Relaxed structures from a DFT study of O2 on Se's site in free-standing monolayer 2H-MoSe2

They can include metastable forms and reference structures, such as a clean host or a free molecule. Learned potentials proposed many of the starting structures, and made any amorphous part.

A slab (Mo36O2Se71, charge +1, net moment 1 μB), relaxed in r2SCAN+rVV10:
109
Lattice="19.822 0 0 -9.911 17.1663 0 0 0 19" pbc="T T F"
Se 0.002 1.878 7.571
Se 9.908 13.32 7.741
Se -8.257 16.183 7.712
Se 4.945 16.209 7.748
Se 8.246 16.174 7.694
Se 3.28 1.916 7.811
Se 6.579 1.929 7.824
Se 9.905 1.916 7.802
Se 13.223 1.917 7.788
Se 16.525 1.927 7.753
Se -1.605 4.768 7.835
Se 8.253 4.766 7.819
Se 11.565 4.765 7.802
Se 14.88 4.77 7.794
Se -3.296 7.609 7.807
Se 0.005 7.632 7.839
Se 3.297 7.619 7.843
Se 6.601 7.614 7.824
Se 9.909 7.614 7.799
Se 13.218 7.616 7.793
Se -4.956 10.472 7.779
Se -1.654 10.487 7.79
Se 1.65 10.481 7.812
Se 4.954 10.474 7.797
Se 8.255 10.467 7.779
Se 11.563 10.467 7.773
Se -6.607 13.33 7.753
Se -3.301 13.344 7.769
Se 3.299 13.344 7.776
Se 6.6 13.332 7.754
Se -0.001 13.351 7.781
Se -4.943 16.199 7.755
Se -1.655 16.222 7.784
Se 1.648 16.218 7.781
Se 4.938 4.784 7.852
Se 1.664 4.712 8.046
Mo 19.79 0.029 9.304
Mo 9.91 0.001 9.446
Mo 13.227 0 9.43
Mo -1.573 2.765 9.379
Mo 14.894 2.861 9.442
Mo 11.565 8.574 9.447
Mo -3.313 11.445 9.435
Mo 6.614 11.445 9.435
Mo 9.911 11.433 9.423
Mo 13.21 11.436 9.426
Mo -4.964 14.295 9.416
Mo -1.657 14.306 9.434
Mo 1.654 14.308 9.436
Mo 4.964 14.307 9.417
Mo 8.264 14.298 9.392
Mo 11.549 14.294 9.393
Mo -6.611 17.128 9.401
Mo -3.318 17.157 9.443
Mo 6.626 17.16 9.381
Mo 1.501 2.624 9.498
Mo 4.926 2.87 9.5
Mo 8.256 2.86 9.472
Mo 11.573 2.857 9.456
Mo 6.614 5.714 9.494
Mo 9.917 5.716 9.466
Mo 13.224 5.713 9.456
Mo 16.526 5.697 9.468
Mo -1.666 8.599 9.469
Mo 1.644 8.596 9.498
Mo 4.959 8.592 9.482
Mo 8.265 8.579 9.459
Mo 14.867 8.573 9.451
Mo -0.008 11.453 9.451
Mo 3.309 11.451 9.451
Mo -0.02 5.801 9.558
Mo 3.362 5.773 9.565
O -0.088 1.733 10.374
Se -8.325 16.233 11.025
Se 8.296 16.237 11.025
Se 3.289 1.801 11.099
Se 6.601 1.884 11.123
Se 9.92 1.898 11.116
Se 13.243 1.897 11.099
Se 16.595 1.877 11.065
Se -1.643 4.678 11.114
Se 14.873 4.75 11.118
Se 8.28 4.76 11.138
Se 11.575 4.759 11.119
Se -3.317 7.617 11.12
Se 6.628 7.64 11.134
Se 9.921 7.63 11.116
Se 13.215 7.625 11.11
Se -4.966 10.494 11.095
Se -1.673 10.522 11.11
Se 1.65 10.532 11.122
Se 4.973 10.523 11.113
Se 8.268 10.501 11.098
Se 11.561 10.493 11.091
Se -6.629 13.356 11.07
Se -3.318 13.355 11.086
Se -0.003 13.368 11.098
Se 3.317 13.371 11.092
Se 6.625 13.37 11.074
Se 9.908 13.354 11.062
Se -4.975 16.184 11.083
Se -1.658 16.208 11.098
Se 1.664 16.215 11.093
Se 4.988 16.218 11.066
O 1.158 3.596 11.21
Se 4.991 4.754 11.185
Se -0.057 7.738 11.179
Se 3.33 7.717 11.192
Se 1.706 5.257 11.429

A slab (Mo36O2Se71, charge +1, net moment 1 μB), relaxed in HSE06:
109
Lattice="19.6876 0 0 -9.8438 17.05 0 0 0 19" pbc="T T F"
Se 0.057 1.927 7.71
Se 3.31 1.901 7.885
Se 6.574 1.898 7.935
Se 16.338 1.966 7.945
Se -1.649 4.745 7.903
Se 4.939 4.746 7.931
Se 1.661 4.757 7.885
Se 0.001 7.589 7.933
Se 3.29 7.586 7.935
Se 1.641 10.422 7.947
Se -0.003 13.259 7.95
Se 8.231 16.007 7.945
Se -8.199 16.09 7.903
Se -4.911 16.097 7.933
Se -1.638 16.101 7.947
Se 4.895 16.087 7.912
Se 9.838 1.9 7.954
Se 13.105 1.899 7.958
Se 8.211 4.742 7.956
Se 11.483 4.744 7.971
Se 14.75 4.765 7.963
Se -3.285 7.577 7.963
Se 6.572 7.581 7.956
Se 9.848 7.58 7.971
Se 13.121 7.587 7.97
Se -4.925 10.417 7.968
Se -1.644 10.42 7.953
Se 4.924 10.411 7.954
Se 8.21 10.414 7.971
Se 11.491 10.411 7.97
Se 6.557 13.241 7.958
Se 9.861 13.232 7.963
Se -6.565 13.258 7.963
Se -3.282 13.257 7.953
Se 3.279 13.255 7.956
Se 1.634 16.103 7.956
Mo 1.628 2.834 9.477
Mo 3.266 0.006 9.559
Mo 6.561 0.008 9.589
Mo 9.837 0.005 9.603
Mo 0.11 0.076 9.561
Mo 4.918 2.843 9.57
Mo 8.196 2.845 9.602
Mo 11.471 2.84 9.613
Mo -1.52 2.898 9.561
Mo 14.712 2.883 9.611
Mo -3.257 5.671 9.607
Mo -0.002 5.667 9.559
Mo 3.281 5.679 9.57
Mo 6.564 5.684 9.6
Mo 9.842 5.685 9.619
Mo 13.124 5.701 9.623
Mo -4.921 8.522 9.621
Mo -1.634 8.521 9.6
Mo 1.647 8.519 9.589
Mo 4.921 8.517 9.602
Mo 8.204 8.522 9.619
Mo 11.487 8.526 9.627
Mo -6.564 11.368 9.621
Mo -3.28 11.367 9.61
Mo 0 11.364 9.601
Mo 3.282 11.357 9.603
Mo 6.555 11.356 9.613
Mo 9.858 11.356 9.623
Mo 8.213 14.14 9.611
Mo -8.202 14.235 9.607
Mo -4.922 14.215 9.6
Mo -1.643 14.209 9.601
Mo 1.635 14.205 9.602
Mo 4.917 14.22 9.604
Mo 3.289 17.039 9.604
Mo 6.471 16.997 9.601
O 18.043 0.944 9.665
O 0.162 1.987 10.512
Se 3.224 1.914 11.192
Se 6.541 1.899 11.241
Se 16.344 1.966 11.248
Se 1.63 4.676 11.192
Se 4.909 4.728 11.231
Se 0.014 7.555 11.23
Se 3.274 7.556 11.241
Se 1.64 10.408 11.249
Se 3.275 13.254 11.25
Se 8.235 16.012 11.248
Se -4.934 16.125 11.23
Se -1.651 16.107 11.249
Se 1.632 16.101 11.25
Se 9.827 1.894 11.259
Se 13.104 1.889 11.263
Se -1.583 4.719 11.26
Se 8.193 4.734 11.26
Se 11.48 4.736 11.268
Se 14.772 4.763 11.271
Se -3.263 7.57 11.258
Se 6.556 7.569 11.26
Se 9.841 7.575 11.274
Se 13.128 7.585 11.28
Se -4.915 10.423 11.268
Se -1.635 10.414 11.255
Se 4.913 10.405 11.259
Se 8.201 10.415 11.268
Se 11.493 10.418 11.28
Se 6.547 13.245 11.263
Se -6.56 13.28 11.258
Se -3.282 13.268 11.255
Se -0.004 13.259 11.253
Se 9.871 13.253 11.271
Se 4.893 16.086 11.29
Se -8.189 16.161 11.26

A slab (Mo36O2Se71), relaxed in HSE06:
109
Lattice="19.6876 0 0 -9.8438 17.05 0 0 0 19" pbc="T T F"
Se 0.091 1.946 7.699
Se 3.311 1.903 7.907
Se 16.318 1.975 7.932
Se -1.646 4.747 7.906
Se 1.663 4.757 7.908
Se 8.228 15.984 7.93
Se -8.195 16.09 7.905
Se 4.905 16.093 7.939
Se 6.573 1.896 7.961
Se 9.839 1.896 7.978
Se 13.104 1.897 7.976
Se 4.936 4.744 7.955
Se 8.209 4.739 7.979
Se 11.482 4.741 7.986
Se 14.75 4.768 7.969
Se -3.28 7.579 7.975
Se 0.003 7.591 7.952
Se 3.287 7.585 7.96
Se 6.568 7.58 7.978
Se 9.847 7.579 7.987
Se 13.125 7.59 7.981
Se -4.919 10.421 7.984
Se -1.64 10.423 7.975
Se 1.642 10.424 7.973
Se 4.92 10.413 7.977
Se 8.207 10.414 7.986
Se 11.496 10.412 7.981
Se 6.554 13.24 7.976
Se 9.864 13.23 7.969
Se -6.561 13.26 7.975
Se -3.278 13.26 7.975
Se 0.001 13.262 7.977
Se 3.28 13.259 7.981
Se -4.909 16.098 7.953
Se -1.636 16.102 7.974
Se 1.639 16.103 7.981
Mo 0.09 0.068 9.547
Mo 1.616 2.827 9.496
Mo -1.534 2.883 9.549
Mo 3.266 0.003 9.573
Mo 6.56 0.006 9.613
Mo 9.84 0.004 9.628
O 18.055 0.95 9.607
Mo 4.919 2.843 9.595
Mo 8.197 2.843 9.626
Mo 11.473 2.84 9.631
Mo 14.722 2.886 9.617
Mo -3.257 5.67 9.612
Mo -0.005 5.668 9.573
Mo 3.281 5.68 9.595
Mo 6.563 5.683 9.622
Mo 9.843 5.685 9.635
Mo 13.124 5.704 9.632
Mo -4.918 8.524 9.632
Mo -1.634 8.523 9.618
Mo 1.645 8.52 9.613
Mo 4.919 8.518 9.625
Mo 8.204 8.522 9.635
Mo 11.489 8.527 9.638
Mo -6.561 11.37 9.632
Mo -3.278 11.369 9.629
Mo 0.001 11.366 9.626
Mo 3.283 11.361 9.628
Mo 6.556 11.356 9.631
Mo 9.861 11.354 9.631
Mo 8.22 14.147 9.617
Mo -8.202 14.234 9.612
Mo -4.921 14.215 9.618
Mo -1.641 14.209 9.626
Mo 1.639 14.207 9.629
Mo 4.92 14.223 9.625
Mo 3.294 17.041 9.626
Mo 6.499 17.012 9.609
O 0.167 1.987 10.532
Se 3.218 1.909 11.209
Se 1.621 4.673 11.208
Se 0.008 7.549 11.249
Se -4.943 16.123 11.25
Se 6.54 1.897 11.265
Se 9.833 1.895 11.281
Se 13.12 1.897 11.275
Se 16.357 1.975 11.281
Se -1.591 4.694 11.257
Se 4.907 4.728 11.254
Se 8.196 4.735 11.279
Se 11.486 4.738 11.282
Se 14.771 4.76 11.273
Se -3.263 7.563 11.269
Se 3.272 7.556 11.264
Se 6.558 7.571 11.279
Se 9.844 7.578 11.287
Se 13.131 7.586 11.29
Se -4.916 10.423 11.281
Se -1.636 10.412 11.275
Se 1.64 10.409 11.272
Se 4.917 10.409 11.281
Se 8.206 10.418 11.281
Se 11.495 10.42 11.289
Se -6.567 13.283 11.269
Se -3.285 13.268 11.275
Se -0.002 13.26 11.278
Se 3.283 13.26 11.275
Se 6.562 13.254 11.274
Se 9.867 13.252 11.272
Se 8.249 16.017 11.28
Se -1.65 16.107 11.273
Se 1.642 16.105 11.275
Se 4.922 16.102 11.301
Se -8.215 16.165 11.257

A slab (Mo36O2Se71, charge +2), relaxed in HSE06:
109
Lattice="19.6876 0 0 -9.8438 17.05 0 0 0 19" pbc="T T F"
Se 0.093 1.947 7.696
Se 3.312 1.897 7.898
Se 16.316 1.975 7.928
Se -1.644 4.741 7.893
Se 4.941 4.746 7.946
Se 1.66 4.758 7.899
Se 0.007 7.59 7.947
Se 8.229 15.983 7.928
Se -8.201 16.094 7.894
Se -4.906 16.102 7.947
Se 4.909 16.095 7.926
Se 6.57 1.896 7.951
Se 9.844 1.897 7.969
Se 13.106 1.891 7.968
Se 8.211 4.733 7.969
Se 11.48 4.743 7.979
Se 14.757 4.768 7.96
Se -3.283 7.579 7.968
Se 3.288 7.581 7.95
Se 6.565 7.583 7.969
Se 9.853 7.582 7.977
Se 13.127 7.586 7.971
Se -4.914 10.424 7.976
Se -1.639 10.419 7.966
Se 1.638 10.426 7.965
Se 4.925 10.417 7.967
Se 8.209 10.411 7.978
Se 11.493 10.416 7.972
Se 6.551 13.245 7.966
Se 9.869 13.236 7.96
Se -6.561 13.257 7.968
Se -3.281 13.261 7.967
Se 0.004 13.263 7.969
Se 3.282 13.255 7.975
Se -1.635 16.096 7.965
Se 1.637 16.105 7.976
Mo 0.092 0.072 9.545
Mo 1.624 2.829 9.488
Mo -1.533 2.885 9.545
Mo 6.569 0.008 9.609
Mo 9.834 0.007 9.624
O 18.055 0.951 9.61
Mo 4.918 2.846 9.589
Mo 8.197 2.835 9.62
Mo 11.479 2.84 9.626
Mo 14.715 2.89 9.612
Mo -3.246 5.669 9.606
Mo -0.012 5.665 9.569
Mo 3.282 5.676 9.589
Mo 6.57 5.686 9.616
Mo 9.838 5.689 9.629
Mo 13.127 5.699 9.626
Mo -4.923 8.528 9.627
Mo -1.634 8.518 9.613
Mo 1.652 8.524 9.608
Mo 4.914 8.523 9.619
Mo 8.206 8.516 9.629
Mo 11.496 8.53 9.632
Mo -6.56 11.364 9.628
Mo -3.27 11.371 9.625
Mo -0.004 11.368 9.621
Mo 3.283 11.353 9.622
Mo 6.561 11.36 9.625
Mo 9.859 11.36 9.626
Mo 8.22 14.138 9.611
Mo -8.196 14.243 9.607
Mo -4.925 14.217 9.613
Mo -1.641 14.202 9.622
Mo 1.643 14.208 9.624
Mo 4.918 14.23 9.62
Mo -6.584 17.046 9.569
Mo 3.299 17.034 9.621
Mo 6.497 17.01 9.606
O 0.175 1.993 10.527
Se 3.219 1.907 11.205
Se 1.62 4.673 11.205
Se 0.012 7.55 11.246
Se -4.94 16.127 11.246
Se 6.537 1.899 11.263
Se 9.838 1.897 11.28
Se 13.123 1.892 11.274
Se 16.352 1.977 11.276
Se -1.59 4.687 11.261
Se 4.913 4.73 11.251
Se 8.197 4.729 11.276
Se 11.484 4.741 11.278
Se 14.778 4.761 11.27
Se -3.266 7.563 11.266
Se 3.273 7.552 11.263
Se 6.554 7.574 11.275
Se 9.85 7.581 11.284
Se 13.133 7.582 11.288
Se -4.911 10.425 11.28
Se -1.635 10.407 11.275
Se 1.636 10.411 11.271
Se 4.922 10.412 11.279
Se 8.207 10.415 11.278
Se 11.492 10.422 11.287
Se -6.566 13.28 11.267
Se -3.289 13.27 11.275
Se 0.002 13.261 11.277
Se 3.286 13.255 11.271
Se 6.56 13.257 11.272
Se 9.872 13.259 11.271
Se 8.249 16.013 11.275
Se -1.649 16.101 11.273
Se 1.639 16.107 11.272
Se 4.925 16.103 11.304
Se -8.219 16.17 11.261

A slab (Mo36O2Se71, charge -1, net moment 1 μB), relaxed in r2SCAN+rVV10:
109
Lattice="19.822 0 0 -9.911 17.1663 0 0 0 19" pbc="T T F"
Se 0.083 1.954 7.68
Se 3.33 1.907 7.916
Se 16.431 1.987 7.931
Se -1.664 4.79 7.913
Se 1.665 4.789 7.917
Se 8.284 16.096 7.932
Se -8.246 16.19 7.913
Se 4.938 16.201 7.944
Se 6.617 1.905 7.966
Se 9.907 1.906 7.981
Se 13.197 1.909 7.983
Se 4.966 4.773 7.959
Se 8.262 4.768 7.984
Se 11.558 4.771 7.992
Se 14.846 4.798 7.973
Se -3.304 7.634 7.982
Se 3.307 7.636 7.966
Se 6.609 7.631 7.985
Se 9.911 7.629 7.994
Se 13.213 7.64 7.989
Se 0 7.651 7.952
Se -4.953 10.491 7.989
Se -1.651 10.498 7.978
Se 1.653 10.497 7.977
Se 4.953 10.486 7.982
Se 8.26 10.483 7.992
Se 11.572 10.483 7.989
Se -6.603 13.347 7.982
Se -3.296 13.347 7.978
Se 3.302 13.349 7.984
Se 6.6 13.333 7.983
Se 9.928 13.318 7.973
Se 0.002 13.352 7.979
Se -4.936 16.201 7.952
Se -1.644 16.208 7.977
Se 1.65 16.211 7.984
Mo 1.628 2.845 9.511
Mo 9.909 0.001 9.639
Mo 0.091 0.064 9.553
O 18.17 0.953 9.615
Mo -1.55 2.907 9.554
Mo 4.954 2.861 9.605
Mo 8.255 2.857 9.637
Mo 11.55 2.857 9.643
Mo 14.825 2.907 9.632
Mo -3.291 5.712 9.624
Mo -0.019 5.726 9.582
Mo 3.304 5.719 9.606
Mo 6.604 5.719 9.633
Mo 9.907 5.721 9.647
Mo 13.21 5.739 9.645
Mo -4.952 8.585 9.645
Mo -1.641 8.589 9.628
Mo 1.651 8.583 9.623
Mo 4.951 8.579 9.637
Mo 8.257 8.579 9.647
Mo -6.603 11.445 9.645
Mo -3.299 11.446 9.64
Mo 0.001 11.446 9.636
Mo 3.304 11.44 9.639
Mo 6.598 11.433 9.644
Mo 9.924 11.43 9.645
Mo 8.278 14.244 9.632
Mo -8.26 14.32 9.623
Mo -4.945 14.31 9.628
Mo -1.648 14.304 9.636
Mo 1.649 14.303 9.639
Mo 4.949 14.317 9.637
Mo -6.613 17.147 9.581
Mo 6.535 17.124 9.625
Mo -3.303 17.164 9.623
Mo 3.312 17.153 9.637
Mo 11.566 8.584 9.651
O 0.157 1.997 10.521
Se 3.242 1.912 11.224
Se 1.625 4.709 11.223
Se 6.584 1.905 11.279
Se 9.9 1.904 11.299
Se 13.211 1.908 11.293
Se 16.47 1.984 11.305
Se -1.608 4.73 11.267
Se 4.937 4.756 11.271
Se 8.248 4.763 11.296
Se 11.561 4.767 11.301
Se 14.869 4.792 11.294
Se -3.285 7.618 11.286
Se 0.005 7.608 11.269
Se 3.291 7.608 11.28
Se 6.598 7.621 11.296
Se 9.908 7.627 11.305
Se 13.22 7.637 11.307
Se -4.948 10.494 11.3
Se -1.646 10.487 11.293
Se 1.65 10.482 11.29
Se 4.948 10.481 11.3
Se 8.258 10.488 11.301
Se 11.573 10.49 11.307
Se 3.304 13.35 11.294
Se 6.607 13.346 11.293
Se 9.933 13.341 11.294
Se -6.607 13.372 11.286
Se -3.303 13.357 11.293
Se -0.001 13.35 11.296
Se 8.302 16.13 11.305
Se -4.971 16.227 11.268
Se -1.659 16.214 11.289
Se 1.651 16.212 11.293
Se 4.95 16.208 11.32
Se -8.269 16.269 11.267

A slab (Mo36O2Se71, charge -1, net moment 1 μB), relaxed in HSE06:
109
Lattice="19.6876 0 0 -9.8438 17.05 0 0 0 19" pbc="T T F"
Se 0.084 1.943 7.693
Se 3.308 1.892 7.929
Se 16.319 1.977 7.94
Se -1.651 4.76 7.922
Se 1.651 4.757 7.932
Se 8.232 15.985 7.94
Se -8.187 16.082 7.921
Se 4.906 16.093 7.946
Se 6.573 1.893 7.971
Se 9.84 1.894 7.983
Se 13.106 1.898 7.984
Se 4.931 4.741 7.965
Se 8.206 4.736 7.988
Se 11.48 4.74 7.995
Se 14.745 4.769 7.975
Se -3.281 7.584 7.986
Se 0.001 7.604 7.957
Se 3.285 7.585 7.971
Se 6.564 7.579 7.988
Se 9.844 7.578 7.996
Se 13.124 7.59 7.99
Se -4.918 10.422 7.991
Se -1.638 10.43 7.981
Se 1.644 10.428 7.981
Se 4.92 10.415 7.984
Se 8.205 10.413 7.995
Se 11.495 10.412 7.99
Se 6.556 13.242 7.985
Se 9.863 13.227 7.976
Se -6.557 13.258 7.986
Se -3.271 13.258 7.981
Se 0.005 13.263 7.982
Se 3.282 13.261 7.987
Se -4.899 16.09 7.958
Se -1.631 16.1 7.98
Se 1.641 16.103 7.987
Mo 1.632 2.831 9.528
Mo 9.844 0.003 9.634
Mo 0.086 0.052 9.557
O 18.045 0.946 9.609
Mo 4.928 2.843 9.606
Mo 8.201 2.837 9.633
Mo 11.471 2.838 9.638
Mo -1.555 2.891 9.558
Mo 14.72 2.89 9.626
Mo -3.271 5.675 9.621
Mo -0.026 5.7 9.586
Mo 3.287 5.686 9.606
Mo 6.559 5.681 9.63
Mo 9.84 5.684 9.642
Mo 13.121 5.703 9.639
Mo -4.919 8.529 9.64
Mo -1.63 8.535 9.625
Mo 1.641 8.528 9.621
Mo 4.917 8.524 9.633
Mo 8.202 8.521 9.642
Mo 11.487 8.526 9.645
Mo -6.558 11.367 9.64
Mo -3.275 11.37 9.636
Mo 0.003 11.372 9.633
Mo 3.284 11.365 9.634
Mo 6.553 11.356 9.638
Mo 9.859 11.353 9.639
Mo 8.222 14.144 9.626
Mo -8.204 14.222 9.621
Mo -4.908 14.212 9.625
Mo -1.634 14.208 9.632
Mo 1.641 14.208 9.635
Mo 4.919 14.223 9.632
Mo -6.56 17.021 9.585
Mo -3.277 17.048 9.621
Mo 3.293 17.04 9.632
Mo 6.495 17.011 9.619
O 0.152 1.981 10.504
Se 3.233 1.894 11.224
Se 1.616 4.691 11.222
Se 6.545 1.893 11.271
Se 9.835 1.892 11.288
Se 13.12 1.897 11.281
Se 16.352 1.973 11.291
Se -1.601 4.71 11.263
Se 4.905 4.726 11.263
Se 8.194 4.731 11.284
Se 11.483 4.736 11.288
Se 14.765 4.761 11.283
Se -3.264 7.569 11.274
Se 0.005 7.567 11.263
Se 3.271 7.561 11.272
Se 6.554 7.571 11.284
Se 9.842 7.576 11.293
Se 13.13 7.587 11.295
Se -4.914 10.424 11.289
Se -1.634 10.42 11.283
Se 1.641 10.415 11.279
Se 4.916 10.412 11.288
Se 8.203 10.417 11.288
Se 11.495 10.419 11.295
Se 9.866 13.249 11.282
Se -6.561 13.28 11.274
Se -3.277 13.267 11.282
Se 0.003 13.262 11.285
Se 3.285 13.262 11.281
Se 6.563 13.255 11.28
Se 8.245 16.017 11.291
Se -4.929 16.112 11.262
Se -1.643 16.105 11.279
Se 1.644 16.105 11.281
Se 4.919 16.1 11.307
Se -8.206 16.151 11.263

A slab (Mo36O2Se71, charge -2), relaxed in r2SCAN+rVV10:
109
Lattice="19.822 0 0 -9.911 17.1663 0 0 0 19" pbc="T T F"
Se 0.083 1.954 7.671
Se 3.33 1.901 7.922
Se 16.431 1.98 7.921
Se -1.669 4.792 7.913
Se 1.659 4.792 7.923
Se 8.278 16.1 7.922
Se -8.246 16.184 7.913
Se 4.925 16.194 7.932
Se 6.617 1.905 7.974
Se 9.907 1.903 7.985
Se 13.199 1.908 7.989
Se 4.966 4.773 7.964
Se 8.262 4.767 7.99
Se 11.556 4.768 7.998
Se 14.841 4.793 7.97
Se -3.306 7.633 7.989
Se 3.307 7.638 7.973
Se 6.609 7.631 7.989
Se 9.909 7.627 8.003
Se 13.212 7.637 7.996
Se -0.001 7.653 7.951
Se -4.956 10.489 7.996
Se -1.654 10.498 7.983
Se 1.651 10.499 7.983
Se 4.951 10.487 7.984
Se 8.256 10.484 7.998
Se 11.569 10.482 7.996
Se -6.605 13.347 7.989
Se -3.297 13.345 7.983
Se -0.002 13.349 7.983
Se 3.297 13.347 7.989
Se 6.601 13.335 7.988
Se 9.921 13.316 7.97
Se -4.936 16.199 7.952
Se -1.645 16.206 7.983
Se 1.645 16.208 7.989
Mo 0.088 0.072 9.54
Mo 1.618 2.839 9.506
Mo -1.544 2.9 9.54
Mo 9.907 0.002 9.643
O 18.156 0.945 9.596
Mo 4.95 2.86 9.607
Mo 8.26 2.857 9.642
Mo 11.547 2.852 9.647
Mo 14.836 2.907 9.631
Mo -0.029 5.732 9.58
Mo 3.301 5.716 9.607
Mo 6.605 5.72 9.636
Mo 13.209 5.734 9.649
Mo 16.521 5.701 9.624
Mo -4.955 8.582 9.65
Mo -1.634 8.591 9.63
Mo 1.645 8.583 9.626
Mo 4.954 8.584 9.641
Mo -6.607 11.443 9.65
Mo -3.3 11.445 9.645
Mo -0.002 11.446 9.641
Mo 3.304 11.439 9.643
Mo 6.592 11.433 9.647
Mo 9.92 11.432 9.649
Mo -4.939 14.315 9.631
Mo -1.65 14.301 9.641
Mo 1.645 14.3 9.643
Mo 4.941 14.319 9.639
Mo 8.283 14.254 9.63
Mo 11.547 14.317 9.624
Mo -6.613 17.137 9.58
Mo 3.309 17.145 9.639
Mo 6.51 17.109 9.623
Mo -3.307 17.159 9.627
Mo 9.904 5.717 9.653
Mo 8.252 8.579 9.653
Mo 11.566 8.584 9.657
O 0.15 1.992 10.511
Se 3.235 1.907 11.215
Se 1.618 4.708 11.214
Se 6.583 1.904 11.279
Se 9.901 1.901 11.305
Se 13.217 1.907 11.292
Se 16.48 1.971 11.301
Se -1.611 4.721 11.257
Se 4.934 4.755 11.27
Se 8.246 4.761 11.3
Se 11.561 4.763 11.304
Se 14.867 4.783 11.3
Se -3.285 7.614 11.284
Se 0.003 7.605 11.272
Se 3.289 7.608 11.279
Se 6.596 7.621 11.3
Se 9.906 7.625 11.308
Se 13.22 7.633 11.31
Se -4.951 10.492 11.303
Se -1.648 10.485 11.296
Se 1.648 10.482 11.291
Se 4.946 10.483 11.305
Se 8.254 10.49 11.304
Se 11.569 10.492 11.31
Se -0.004 13.348 11.301
Se 3.301 13.349 11.295
Se 9.925 13.344 11.3
Se -6.611 13.374 11.284
Se -3.305 13.356 11.296
Se 6.609 13.352 11.292
Se 8.295 16.145 11.3
Se -4.975 16.227 11.272
Se -1.66 16.212 11.292
Se 1.649 16.21 11.296
Se 4.942 16.204 11.329
Se -8.279 16.27 11.257

A slab (Mo36O2Se71, charge -2, net moment 2 μB), relaxed in r2SCAN+rVV10:
109
Lattice="19.822 0 0 -9.911 17.1663 0 0 0 19" pbc="T T F"
Se 0.095 1.961 7.675
Se 3.336 1.908 7.919
Se 16.426 1.99 7.945
Se -1.665 4.794 7.917
Se 1.67 4.793 7.919
Se 8.286 16.089 7.944
Se -8.243 16.186 7.918
Se 6.616 1.903 7.974
Se 9.905 1.904 7.994
Se 13.187 1.905 7.988
Se 4.967 4.774 7.968
Se 8.262 4.767 7.997
Se 11.555 4.768 8.003
Se 14.845 4.796 7.986
Se -3.305 7.634 7.99
Se 0 7.65 7.962
Se 3.306 7.637 7.974
Se 6.609 7.63 7.997
Se 9.912 7.628 8.007
Se 13.213 7.638 8.003
Se -4.953 10.49 8.001
Se -1.651 10.498 7.99
Se 1.652 10.496 7.987
Se 4.951 10.484 7.993
Se 8.256 10.481 8.003
Se 11.571 10.482 8.003
Se -6.602 13.345 7.989
Se -3.296 13.346 7.99
Se 3.301 13.349 7.996
Se 6.593 13.327 7.987
Se 9.926 13.317 7.986
Se 0.002 13.351 7.989
Se -4.937 16.2 7.962
Se -1.646 16.207 7.987
Se 1.649 16.209 7.996
Se 4.939 16.201 7.956
Mo 1.635 2.849 9.51
Mo 6.607 -0.001 9.631
Mo 0.103 0.085 9.553
O 18.178 0.957 9.618
Mo -1.526 2.906 9.553
Mo 4.956 2.861 9.612
Mo 8.249 2.853 9.646
Mo 14.797 2.903 9.642
Mo -3.288 5.717 9.631
Mo -0.016 5.717 9.586
Mo 3.305 5.72 9.612
Mo 6.602 5.717 9.642
Mo -1.646 8.587 9.636
Mo 1.652 8.581 9.631
Mo 4.945 8.576 9.646
Mo 0.002 11.448 9.646
Mo 3.301 11.438 9.649
Mo 8.263 14.223 9.641
Mo -8.254 14.318 9.631
Mo -4.948 14.306 9.636
Mo -1.646 14.302 9.646
Mo 1.647 14.3 9.649
Mo 4.951 14.314 9.647
Mo 6.539 17.124 9.632
Mo -6.618 17.152 9.585
Mo -0.005 17.164 9.649
Mo 3.311 17.155 9.647
Mo 11.548 2.853 9.654
Mo 9.908 5.72 9.658
Mo 13.203 5.734 9.655
Mo -4.946 8.584 9.655
Mo 8.257 8.579 9.658
Mo 11.564 8.583 9.661
Mo -6.6 11.449 9.655
Mo -3.3 11.445 9.65
Mo 6.595 11.433 9.653
Mo 9.917 11.426 9.655
O 0.169 2.003 10.526
Se 3.24 1.914 11.227
Se 1.628 4.707 11.227
Se 6.581 1.903 11.288
Se 9.897 1.902 11.307
Se 13.202 1.903 11.308
Se 16.469 1.99 11.301
Se -1.606 4.726 11.269
Se 4.936 4.755 11.277
Se 8.246 4.761 11.303
Se 11.558 4.764 11.311
Se 14.87 4.79 11.3
Se -3.285 7.616 11.295
Se 0.005 7.603 11.272
Se 3.288 7.606 11.288
Se 6.596 7.62 11.303
Se 9.908 7.626 11.314
Se 13.22 7.635 11.314
Se -4.948 10.493 11.308
Se -1.646 10.485 11.3
Se 1.648 10.479 11.297
Se 4.945 10.479 11.307
Se 8.254 10.486 11.311
Se 11.572 10.49 11.314
Se -0.001 13.349 11.306
Se 3.303 13.349 11.301
Se 6.6 13.34 11.308
Se 9.933 13.342 11.3
Se -6.607 13.372 11.295
Se -3.304 13.356 11.3
Se 8.308 16.127 11.301
Se -4.975 16.228 11.272
Se -1.662 16.212 11.297
Se 1.651 16.21 11.301
Se 4.954 16.21 11.325
Se -8.272 16.271 11.268
